Relaxed point defects in Y8Ru3Pd21 (Fm-3m)

Each is one defect in a periodic cell, named by the atoms that it adds and removes. Nearby atoms may have rearranged, and its site needn't be the most stable one. Unless it was free, the lattice is the bulk crystal's, which may come from another functional.

One interstitial B atom (BPd42Ru6Y16, net moment 1.9 μB), relaxed in r2SCAN with the lattice free:
65
Lattice="-8.1851 0 8.1851 8.1851 -8.1851 0 -16.3702 16.3702 16.3702" pbc="T T T"
Y 6.145 -6.145 2.039
Pd 4.095 -4.094 2.043
Y 2.044 -2.044 2.039
Pd 2.048 -4.094 4.09
Pd 0.002 -2.05 4.071
Pd -2.046 -0.002 4.071
Pd -4.09 2.044 4.09
Y 2.044 -6.145 6.14
Pd 0.002 -4.113 6.134
Y -2.043 -2.047 6.137
Pd -4.109 -0.002 6.134
Pd 0.002 -0.002 6.129
Y -2.043 2.044 6.137
Pd -4.09 4.091 6.137
Y -6.137 6.138 6.137
Pd -2.046 -4.113 8.182
Pd -4.109 -2.05 8.182
Ru -6.096 -0.001 8.183
Pd -2.051 -0.002 8.182
Pd -4.11 2.046 8.182
Ru -8.182 2.085 8.183
Pd -6.135 4.072 8.182
Pd -8.183 6.13 8.182
Pd -4.11 -0.002 10.23
Y -6.141 2.04 10.224
Y -2.043 2.043 10.227
Pd -8.183 4.072 10.23
Pd -4.09 4.091 10.228
Y -10.228 6.138 10.228
Y -6.138 6.138 10.227
Pd -8.183 8.183 10.235
Ru -8.182 -0.001 10.269
Pd -4.09 -2.047 12.275
Pd -6.135 -0.002 12.256
Pd -8.183 2.046 12.256
Pd -10.228 4.091 12.275
Pd -6.137 4.091 12.275
Pd -8.183 6.135 12.294
Pd -10.231 8.183 12.294
Pd -12.275 10.229 12.275
Y -6.138 2.043 14.322
Pd -8.183 4.11 14.319
Y -10.225 6.141 14.325
Pd -12.256 8.183 14.319
Ru -8.183 8.183 14.281
Pd -12.276 12.276 14.322
Pd -10.231 4.11 16.367
Pd -12.256 6.135 16.367
Ru -8.183 6.097 16.367
Pd -14.315 8.183 16.367
Ru -10.27 8.183 16.367
Pd -16.368 10.237 16.367
Pd -12.257 10.231 16.367
Pd -14.32 12.294 16.367
B -16.368 16.368 16.367
Pd -12.257 8.183 18.415
Y -14.323 10.229 18.413
Pd -16.368 12.294 18.415
Y -18.409 14.327 18.409
Pd -12.276 6.138 20.46
Pd -14.32 8.183 20.478
Pd -16.368 10.231 20.478
Pd -18.414 12.276 20.46
Y -18.409 10.225 22.511
Y -22.511 14.327 22.511
